Relaxed structures from a DFT study of Ir(acac)2 adsorbed on Al/Ir-terminated IrAl(110)

They can include metastable forms and reference structures, such as a clean host or a free molecule. Learned potentials proposed many of the starting structures, and made any amorphous part.

A slab (Al56C10H14Ir57O4), relaxed in rev-vdW-DF2 with the first 56 atoms held:
141
Lattice="14.7277 0 0 -4.9092 12.1497 0 0 0 25" pbc="T T F"
Al 3.682 0 6
Al 11.046 0 6
Ir 1.227 0.868 6
Ir 8.591 0.868 6
Al 6.137 1.736 6
Al 13.5 1.736 6
Ir 3.682 2.603 6
Ir 11.046 2.603 6
Al 1.227 3.471 6
Al 8.591 3.471 6
Ir -1.227 4.339 6
Ir 6.137 4.339 6
Al 3.682 5.207 6
Al 11.046 5.207 6
Ir 1.227 6.075 6
Ir 8.591 6.075 6
Al -1.227 6.943 6
Al 6.137 6.943 6
Ir 3.682 7.811 6
Ir 11.046 7.811 6
Al 1.227 8.678 6
Al 8.591 8.678 6
Ir -1.227 9.546 6
Ir 6.137 9.546 6
Al -3.682 10.414 6
Al 3.682 10.414 6
Ir 1.227 11.282 6
Ir 8.591 11.282 6
Al 0 0 8.126
Al 7.364 0 8.126
Ir 4.909 0.868 8.126
Ir 12.273 0.868 8.126
Al 2.455 1.736 8.126
Al 9.819 1.736 8.126
Ir 0 2.603 8.126
Ir 7.364 2.603 8.126
Al 4.909 3.471 8.126
Al 12.273 3.471 8.126
Ir 2.455 4.339 8.126
Ir 9.819 4.339 8.126
Al 0 5.207 8.126
Al 7.364 5.207 8.126
Ir -2.455 6.075 8.126
Ir 4.909 6.075 8.126
Al 2.455 6.943 8.126
Al 9.819 6.943 8.126
Ir 0 7.811 8.126
Ir 7.364 7.811 8.126
Al -2.455 8.678 8.126
Al 4.909 8.678 8.126
Ir 2.455 9.546 8.126
Ir 9.819 9.546 8.126
Al 0 10.414 8.126
Al 7.364 10.414 8.126
Ir -2.455 11.282 8.126
Ir 4.909 11.282 8.126
Ir 1.222 0.887 10.202
Ir 8.585 0.869 10.192
Ir 3.652 2.639 10.236
Ir 11.058 2.571 10.221
Ir -1.209 4.324 10.189
Ir 6.134 4.339 10.194
Ir 1.253 6.039 10.225
Ir 8.591 6.072 10.191
Ir 3.695 7.815 10.187
Ir 11.05 7.808 10.189
Ir -1.224 9.541 10.185
Ir 6.133 9.551 10.191
Ir 1.229 11.278 10.189
Ir 8.563 11.31 10.224
Al 3.682 0.004 10.26
Al 6.13 1.734 10.259
Al 13.481 1.723 10.28
Al 1.245 3.493 10.306
Al 8.583 3.472 10.262
Al 3.693 5.215 10.289
Al 11.051 5.209 10.256
Al -1.218 6.93 10.266
Al 6.15 6.948 10.255
Al 1.224 8.675 10.263
Al 8.592 8.671 10.259
Al -3.683 10.411 10.252
Al 3.677 10.416 10.255
Al 6.125 12.147 10.31
Ir -2.445 11.253 12.245
Ir 4.912 0.87 12.261
Ir -0.019 2.611 12.271
Ir 7.354 2.6 12.275
Ir 9.814 4.341 12.258
Ir -2.457 6.078 12.27
Ir 4.965 6.111 12.268
Ir -0.003 7.781 12.265
Ir 7.371 7.804 12.274
Ir 9.813 9.531 12.258
Ir 2.462 9.559 12.269
Ir 4.861 11.256 12.285
Ir 12.261 0.866 12.441
Al 9.767 1.724 12.423
Al 4.936 3.472 12.431
Al 12.265 3.52 12.382
Al 2.472 6.998 12.373
Al 7.336 10.377 12.43
Al -4.879 12.11 12.401
Al 7.338 -0.001 12.528
Ir 2.479 4.4 12.454
Al 7.385 5.207 12.517
Al 9.818 6.938 12.508
Al -2.456 8.671 12.491
Al 4.918 8.684 12.528
Al 0.008 10.4 12.485
Al 2.474 1.692 12.582
Al -0.095 5.192 12.788
O 2.087 1.69 14.502
C 1.811 5.077 14.494
C 2.793 4.031 14.581
O 0.462 4.652 14.638
C 12.181 0.95 14.854
Ir 0.239 2.59 14.897
H 10.57 3.84 14.943
H 1.326 7.172 14.884
H 11.245 0.405 14.99
H 3.773 4.358 14.957
C 13.351 0.176 15.148
H 3.059 6.751 15.09
H 9.102 10.279 15.1
O -0.18 0.655 15.247
C 12.096 2.343 15.179
C 2.026 6.389 15.213
C 2.302 2.785 15.254
O 13.103 3.157 15.256
H 7.328 10.476 15.31
H 9.956 2.244 15.476
C 10.788 2.953 15.568
C 8.313 10.893 15.562
H 1.842 6.207 16.288
H 10.865 3.298 16.612
H 3.849 2.364 16.656
C 2.758 2.542 16.665
H 8.445 10.846 16.657
H 2.266 1.655 17.086
H 2.561 3.419 17.297

A slab (Al56C10H14Ir57O4), relaxed in rev-vdW-DF2 with the first 56 atoms held:
141
Lattice="14.7277 0 0 -4.9092 12.1497 0 0 0 25" pbc="T T F"
Al 3.682 0 6
Al 11.046 0 6
Ir 1.227 0.868 6
Ir 8.591 0.868 6
Al 6.137 1.736 6
Al 13.5 1.736 6
Ir 3.682 2.603 6
Ir 11.046 2.603 6
Al 1.227 3.471 6
Al 8.591 3.471 6
Ir -1.227 4.339 6
Ir 6.137 4.339 6
Al 3.682 5.207 6
Al 11.046 5.207 6
Ir 1.227 6.075 6
Ir 8.591 6.075 6
Al -1.227 6.943 6
Al 6.137 6.943 6
Ir 3.682 7.811 6
Ir 11.046 7.811 6
Al 1.227 8.678 6
Al 8.591 8.678 6
Ir -1.227 9.546 6
Ir 6.137 9.546 6
Al -3.682 10.414 6
Al 3.682 10.414 6
Ir 1.227 11.282 6
Ir 8.591 11.282 6
Al 0 0 8.126
Al 7.364 0 8.126
Ir 4.909 0.868 8.126
Ir 12.273 0.868 8.126
Al 2.455 1.736 8.126
Al 9.819 1.736 8.126
Ir 0 2.603 8.126
Ir 7.364 2.603 8.126
Al 4.909 3.471 8.126
Al 12.273 3.471 8.126
Ir 2.455 4.339 8.126
Ir 9.819 4.339 8.126
Al 0 5.207 8.126
Al 7.364 5.207 8.126
Ir -2.455 6.075 8.126
Ir 4.909 6.075 8.126
Al 2.455 6.943 8.126
Al 9.819 6.943 8.126
Ir 0 7.811 8.126
Ir 7.364 7.811 8.126
Al -2.455 8.678 8.126
Al 4.909 8.678 8.126
Ir 2.455 9.546 8.126
Ir 9.819 9.546 8.126
Al 0 10.414 8.126
Al 7.364 10.414 8.126
Ir -2.455 11.282 8.126
Ir 4.909 11.282 8.126
Ir 1.238 0.869 10.177
Ir 8.609 0.852 10.19
Ir 3.683 2.601 10.189
Ir 11.079 2.574 10.234
Al 1.242 3.485 10.246
Ir -1.227 4.346 10.193
Ir 6.147 4.327 10.185
Al 3.677 5.199 10.238
Ir 1.214 6.084 10.185
Ir 8.593 6.075 10.192
Ir 3.655 7.853 10.24
Ir 11.026 7.853 10.224
Ir 6.107 9.54 10.22
Ir -1.234 9.551 10.2
Ir 1.249 11.241 10.227
Ir 8.579 11.291 10.202
Al 3.688 0.002 10.254
Al 11.056 0.02 10.286
Al 6.139 1.732 10.262
Al 13.518 1.751 10.272
Al 8.602 3.467 10.264
Al 11.047 5.217 10.269
Al -1.246 6.947 10.253
Al 6.127 6.926 10.262
Al 1.211 8.678 10.303
Al 8.6 8.686 10.272
Al -3.684 10.411 10.298
Al 3.668 10.41 10.318
Ir 0.053 2.66 12.246
Ir 4.878 6.023 12.238
Ir 7.415 7.728 12.249
Al 0.088 0.045 12.329
Ir 4.902 0.857 12.264
Ir 7.364 2.615 12.271
Ir 2.463 4.34 12.264
Ir 9.824 4.342 12.274
Ir -2.449 6.091 12.278
Ir -0.064 7.788 12.279
Al 7.272 10.398 12.291
Ir -2.435 11.318 12.284
Ir 4.883 11.377 12.309
Al 7.344 0.055 12.407
Ir 12.373 0.907 12.383
Al 2.4 6.894 12.385
Ir 9.754 9.575 12.382
Al -0.038 10.403 12.442
Al 2.485 1.766 12.536
Al 9.825 1.78 12.498
Al 4.903 3.443 12.519
Al 12.288 3.517 12.479
Al 0.004 5.213 12.528
Al 7.35 5.178 12.501
Al 9.859 6.935 12.513
Al 4.924 8.582 12.54
Al -2.5 8.702 12.526
Ir 2.439 9.53 12.477
O 7.299 9.903 14.084
C 8.52 12.026 14.148
C 8.657 10.486 14.185
H 14.434 0.296 14.388
O 4.65 8.932 14.417
C 3.24 8.806 14.456
C 2.358 9.935 14.687
H 3.424 6.659 14.812
Ir 5.551 10.741 14.764
C 12.469 0.697 14.885
H 1.355 9.621 14.996
H -0.887 2.37 15.077
H 5.718 0.029 15.162
H 1.798 7.336 15.17
C 2.88 7.535 15.199
O 11.317 0.284 15.319
C 2.719 11.197 15.297
H 9.352 8.919 15.496
C 9.305 10.016 15.471
O 3.915 11.597 15.473
C 12.96 1.945 15.579
H 12.164 2.701 15.624
H 10.328 10.41 15.552
C 1.633 12.045 15.886
H 6.938 0.878 16.167
H 3.189 7.672 16.25
H 8.712 10.366 16.339
H 13.23 1.675 16.615
H 1.212 11.549 16.777

A slab (Al56C10H14Ir57O4), relaxed in rev-vdW-DF2 with the first 56 atoms held:
141
Lattice="14.7277 0 0 -4.9092 12.1497 0 0 0 25" pbc="T T F"
Al 3.682 0 6
Al 11.046 0 6
Ir 1.227 0.868 6
Ir 8.591 0.868 6
Al 6.137 1.736 6
Al 13.5 1.736 6
Ir 3.682 2.603 6
Ir 11.046 2.603 6
Al 1.227 3.471 6
Al 8.591 3.471 6
Ir -1.227 4.339 6
Ir 6.137 4.339 6
Al 3.682 5.207 6
Al 11.046 5.207 6
Ir 1.227 6.075 6
Ir 8.591 6.075 6
Al -1.227 6.943 6
Al 6.137 6.943 6
Ir 3.682 7.811 6
Ir 11.046 7.811 6
Al 1.227 8.678 6
Al 8.591 8.678 6
Ir -1.227 9.546 6
Ir 6.137 9.546 6
Al -3.682 10.414 6
Al 3.682 10.414 6
Ir 1.227 11.282 6
Ir 8.591 11.282 6
Al 0 0 8.126
Al 7.364 0 8.126
Ir 4.909 0.868 8.126
Ir 12.273 0.868 8.126
Al 2.455 1.736 8.126
Al 9.819 1.736 8.126
Ir 0 2.603 8.126
Ir 7.364 2.603 8.126
Al 4.909 3.471 8.126
Al 12.273 3.471 8.126
Ir 2.455 4.339 8.126
Ir 9.819 4.339 8.126
Al 0 5.207 8.126
Al 7.364 5.207 8.126
Ir -2.455 6.075 8.126
Ir 4.909 6.075 8.126
Al 2.455 6.943 8.126
Al 9.819 6.943 8.126
Ir 0 7.811 8.126
Ir 7.364 7.811 8.126
Al -2.455 8.678 8.126
Al 4.909 8.678 8.126
Ir 2.455 9.546 8.126
Ir 9.819 9.546 8.126
Al 0 10.414 8.126
Al 7.364 10.414 8.126
Ir -2.455 11.282 8.126
Ir 4.909 11.282 8.126
Ir 8.617 0.833 10.234
Ir 1.214 0.914 10.229
Ir 3.688 2.606 10.191
Ir 11.056 2.586 10.217
Ir -1.203 4.296 10.246
Ir 6.134 4.346 10.188
Ir 1.233 6.074 10.189
Ir 8.588 6.083 10.186
Ir 3.669 7.807 10.188
Ir 11.038 7.815 10.189
Ir -1.23 9.55 10.193
Ir 6.109 9.579 10.223
Ir 1.228 11.283 10.194
Ir 8.578 11.293 10.171
Al 6.139 1.739 10.254
Al 13.52 1.756 10.28
Al 1.237 3.479 10.307
Al 8.593 3.469 10.256
Al 3.69 5.209 10.253
Al 11.053 5.202 10.256
Al -1.233 6.946 10.257
Al 6.143 6.949 10.264
Al 1.214 8.677 10.251
Al 8.579 8.693 10.268
Al -3.687 10.412 10.257
Al 3.671 10.407 10.29
Al -1.222 12.148 10.262
Al 6.112 12.122 10.283
Ir 12.308 0.803 12.231
Ir 9.813 4.368 12.242
Ir 4.921 0.873 12.275
Ir 7.349 2.604 12.252
Ir 2.508 4.372 12.281
Ir -2.447 6.071 12.257
Ir 4.906 6.067 12.27
Ir -0.006 7.823 12.268
Ir 7.363 7.846 12.273
Ir 2.399 9.514 12.268
Ir 9.816 9.537 12.274
Ir -2.453 11.287 12.265
Al 9.825 12.087 12.347
Al 2.515 1.751 12.409
Al 0.029 5.261 12.398
Al 4.896 8.631 12.38
Al 2.425 12.148 12.429
Al 9.784 1.778 12.525
Ir 0.005 2.635 12.491
Al 4.936 3.479 12.53
Al 7.36 5.222 12.484
Al 2.45 6.945 12.525
Al 9.819 6.947 12.483
Al -2.457 8.677 12.503
Al -0.023 10.418 12.52
Ir 4.889 11.23 12.453
Al 12.215 3.484 12.657
Al 7.446 10.411 12.847
O 10.203 1.857 14.429
C 5.51 10.598 14.529
C -0.753 3.22 14.55
C 4.559 11.674 14.57
C 0.31 2.248 14.732
O 12.611 2.894 14.661
O 6.859 10.994 14.704
H -3.03 11.878 14.748
Ir 12.041 0.931 14.795
H -1.224 5.324 14.87
H 5.92 8.491 14.93
H 3.563 11.397 14.945
H 1.272 2.706 14.975
H 0.506 4.906 15.116
H 4.198 8.97 15.102
C 10.002 0.772 15.211
C 0.191 0.916 15.227
C -0.53 4.553 15.239
C 5.239 9.296 15.246
O 13.819 0.235 15.27
C 1.403 0.176 15.662
H 2.151 0.836 16.121
H -0.728 4.41 16.316
H 5.411 9.471 16.324
H -3.773 11.496 16.328
C 9.579 1.049 16.626
H 8.494 1.262 16.633
H 10.105 1.925 17.026
H 9.761 0.175 17.266

A slab (Al56C10H14Ir57O4), relaxed in rev-vdW-DF2 with the first 56 atoms held:
141
Lattice="14.7277 0 0 -4.9092 12.1497 0 0 0 25" pbc="T T F"
Al 3.682 0 6
Al 11.046 0 6
Ir 1.227 0.868 6
Ir 8.591 0.868 6
Al 6.137 1.736 6
Al 13.5 1.736 6
Ir 3.682 2.603 6
Ir 11.046 2.603 6
Al 1.227 3.471 6
Al 8.591 3.471 6
Ir -1.227 4.339 6
Ir 6.137 4.339 6
Al 3.682 5.207 6
Al 11.046 5.207 6
Ir 1.227 6.075 6
Ir 8.591 6.075 6
Al -1.227 6.943 6
Al 6.137 6.943 6
Ir 3.682 7.811 6
Ir 11.046 7.811 6
Al 1.227 8.678 6
Al 8.591 8.678 6
Ir -1.227 9.546 6
Ir 6.137 9.546 6
Al -3.682 10.414 6
Al 3.682 10.414 6
Ir 1.227 11.282 6
Ir 8.591 11.282 6
Al 0 0 8.126
Al 7.364 0 8.126
Ir 4.909 0.868 8.126
Ir 12.273 0.868 8.126
Al 2.455 1.736 8.126
Al 9.819 1.736 8.126
Ir 0 2.603 8.126
Ir 7.364 2.603 8.126
Al 4.909 3.471 8.126
Al 12.273 3.471 8.126
Ir 2.455 4.339 8.126
Ir 9.819 4.339 8.126
Al 0 5.207 8.126
Al 7.364 5.207 8.126
Ir -2.455 6.075 8.126
Ir 4.909 6.075 8.126
Al 2.455 6.943 8.126
Al 9.819 6.943 8.126
Ir 0 7.811 8.126
Ir 7.364 7.811 8.126
Al -2.455 8.678 8.126
Al 4.909 8.678 8.126
Ir 2.455 9.546 8.126
Ir 9.819 9.546 8.126
Al 0 10.414 8.126
Al 7.364 10.414 8.126
Ir -2.455 11.282 8.126
Ir 4.909 11.282 8.126
Ir 1.24 0.851 10.18
Ir 8.599 0.869 10.184
Ir 3.716 2.57 10.231
Ir 11.046 2.602 10.19
Al 8.602 3.474 10.246
Ir -1.224 4.339 10.186
Ir 6.142 4.337 10.188
Ir 1.228 6.077 10.19
Ir 8.578 6.072 10.184
Ir 3.682 7.808 10.187
Ir 11.024 7.851 10.239
Ir 6.135 9.544 10.187
Ir -1.25 9.577 10.221
Ir 8.617 11.237 10.229
Ir 1.192 11.318 10.239
Al 3.702 0.007 10.315
Al 11.052 0.003 10.253
Al 6.151 1.74 10.296
Al 13.5 1.737 10.257
Al 1.23 3.476 10.26
Al 3.679 5.211 10.259
Al 11.048 5.205 10.255
Al 6.12 6.937 10.252
Al -1.231 6.957 10.26
Al 1.213 8.688 10.256
Al 8.581 8.666 10.296
Al -3.693 10.395 10.315
Al 3.679 10.41 10.253
Ir -2.453 6.075 12.248
Ir 2.444 9.545 12.247
Ir 12.271 0.862 12.263
Ir -0.021 2.628 12.262
Ir 7.429 2.639 12.268
Ir 2.465 4.35 12.267
Ir 9.815 4.324 12.264
Ir 4.902 6.085 12.275
Ir -0.002 7.823 12.26
Ir 7.3 7.77 12.27
Ir 4.918 11.284 12.261
Ir -2.513 11.364 12.311
Al 7.429 0.006 12.37
Al 14.695 0.052 12.413
Al 2.413 1.789 12.408
Al 4.942 3.521 12.408
Al 9.785 6.873 12.371
Al 7.321 10.401 12.405
Ir 4.983 0.875 12.472
Al 9.849 1.735 12.526
Al 12.26 3.473 12.502
Al 0.006 5.221 12.488
Al 7.359 5.204 12.534
Al 2.451 6.95 12.498
Al 4.873 8.679 12.511
Ir 9.793 9.469 12.471
Al -2.374 8.677 12.687
Al -0.027 10.345 12.692
C 10.615 8.746 14.512
C 0.482 12.014 14.512
O -2.772 9.161 14.586
O -0.35 10.884 14.586
C 4.952 1.233 14.691
C 9.466 9.61 14.69
H 11.266 6.678 14.798
H 2.223 10.725 14.803
H 5.786 1.911 14.894
H 3.202 3.703 14.916
H 8.551 9.044 14.892
Ir -2.371 11.161 14.89
H 7.675 12.019 14.922
H 7.466 0.324 15.04
H 9.504 6.931 15.035
C 10.502 7.381 15.165
C 1.808 11.676 15.169
C 3.721 1.67 15.281
C 9.458 10.913 15.286
O 2.704 0.915 15.418
O -4.223 11.627 15.42
C 3.569 3.076 15.759
C 8.181 11.511 15.774
H 4.523 3.504 16.095
H 10.672 7.535 16.246
H 7.49 10.749 16.16
H 1.604 11.565 16.249
H 13.299 0.124 16.535
H 2.816 3.122 16.556

A slab (Al56C10H14Ir57O4), relaxed in rev-vdW-DF2 with the first 56 atoms held:
141
Lattice="14.7277 0 0 -4.9092 12.1497 0 0 0 25" pbc="T T F"
Al 3.682 0 6
Al 11.046 0 6
Ir 1.227 0.868 6
Ir 8.591 0.868 6
Al 6.137 1.736 6
Al 13.5 1.736 6
Ir 3.682 2.603 6
Ir 11.046 2.603 6
Al 1.227 3.471 6
Al 8.591 3.471 6
Ir -1.227 4.339 6
Ir 6.137 4.339 6
Al 3.682 5.207 6
Al 11.046 5.207 6
Ir 1.227 6.075 6
Ir 8.591 6.075 6
Al -1.227 6.943 6
Al 6.137 6.943 6
Ir 3.682 7.811 6
Ir 11.046 7.811 6
Al 1.227 8.678 6
Al 8.591 8.678 6
Ir -1.227 9.546 6
Ir 6.137 9.546 6
Al -3.682 10.414 6
Al 3.682 10.414 6
Ir 1.227 11.282 6
Ir 8.591 11.282 6
Al 0 0 8.126
Al 7.364 0 8.126
Ir 4.909 0.868 8.126
Ir 12.273 0.868 8.126
Al 2.455 1.736 8.126
Al 9.819 1.736 8.126
Ir 0 2.603 8.126
Ir 7.364 2.603 8.126
Al 4.909 3.471 8.126
Al 12.273 3.471 8.126
Ir 2.455 4.339 8.126
Ir 9.819 4.339 8.126
Al 0 5.207 8.126
Al 7.364 5.207 8.126
Ir -2.455 6.075 8.126
Ir 4.909 6.075 8.126
Al 2.455 6.943 8.126
Al 9.819 6.943 8.126
Ir 0 7.811 8.126
Ir 7.364 7.811 8.126
Al -2.455 8.678 8.126
Al 4.909 8.678 8.126
Ir 2.455 9.546 8.126
Ir 9.819 9.546 8.126
Al 0 10.414 8.126
Al 7.364 10.414 8.126
Ir -2.455 11.282 8.126
Ir 4.909 11.282 8.126
Ir 1.209 0.899 10.197
Ir 8.583 0.864 10.187
Al 6.133 1.739 10.243
Ir 3.654 2.633 10.243
Ir 11.078 2.566 10.237
Ir -1.198 4.306 10.206
Ir 6.14 4.34 10.193
Ir 1.251 6.046 10.222
Ir 8.595 6.076 10.188
Ir 3.698 7.812 10.185
Ir 11.05 7.803 10.188
Al 1.227 8.677 10.247
Ir -1.229 9.543 10.178
Ir 6.133 9.546 10.19
Al -3.692 10.41 10.242
Al 3.671 10.41 10.247
Ir 1.228 11.276 10.183
Ir 8.558 11.31 10.223
Al 3.668 0.011 10.26
Al 13.472 1.728 10.321
Al 1.254 3.493 10.317
Al 8.595 3.472 10.255
Al 3.697 5.211 10.282
Al 11.066 5.19 10.256
Al -1.219 6.923 10.259
Al 6.157 6.946 10.25
Al 8.597 8.672 10.257
Al 6.123 12.144 10.293
Ir 4.954 0.85 12.235
Ir 9.828 4.336 12.247
Ir 0.004 7.822 12.244
Ir -2.459 11.235 12.233
Ir 0.034 2.586 12.301
Ir 7.354 2.598 12.261
Ir 12.282 6.047 12.256
Ir 4.976 6.11 12.26
Ir 7.38 7.8 12.273
Ir 2.456 9.546 12.262
Ir 9.816 9.529 12.259
Ir 4.848 11.24 12.265
Al 9.766 1.734 12.387
Al 4.93 3.478 12.435
Ir 2.49 4.407 12.43
Al 2.476 6.986 12.375
Al 7.345 10.36 12.414
Al -4.879 12.119 12.386
Ir 12.205 0.829 12.462
Al 7.399 5.198 12.516
Al 9.827 6.934 12.498
Al -2.459 8.647 12.482
Al 4.917 8.677 12.519
Al 0.006 10.41 12.483
Al 2.444 12.14 12.526
Al 2.523 1.642 12.747
Al -0.066 5.256 12.724
Al 12.276 3.542 12.801
O 2.606 1.631 14.525
C 11.737 1.765 14.543
C 1.82 5.172 14.496
O 12.415 2.964 14.595
C 2.668 4.032 14.583
O 0.418 4.917 14.557
C 12.369 0.463 14.662
Ir 0.021 2.913 14.803
H 9.811 2.753 14.852
H 1.561 7.316 14.854
H 6.732 11.829 14.9
H 3.685 4.225 14.955
H 9.775 0.971 15.121
C 2.036 2.757 15.117
H 3.227 6.696 15.131
H 8.958 10.218 15.052
C 10.382 1.885 15.217
C 2.156 6.459 15.209
C 13.65 0.187 15.267
O -0.133 1.03 15.386
C 8.982 10.981 15.855
H 10.586 2.062 16.288
H 1.905 6.309 16.274
H 9.968 10.95 16.334
C 2.232 2.683 16.639
H 8.195 10.717 16.578
H 3.314 2.665 16.864
H 1.791 1.755 17.029
H 1.785 3.545 17.159
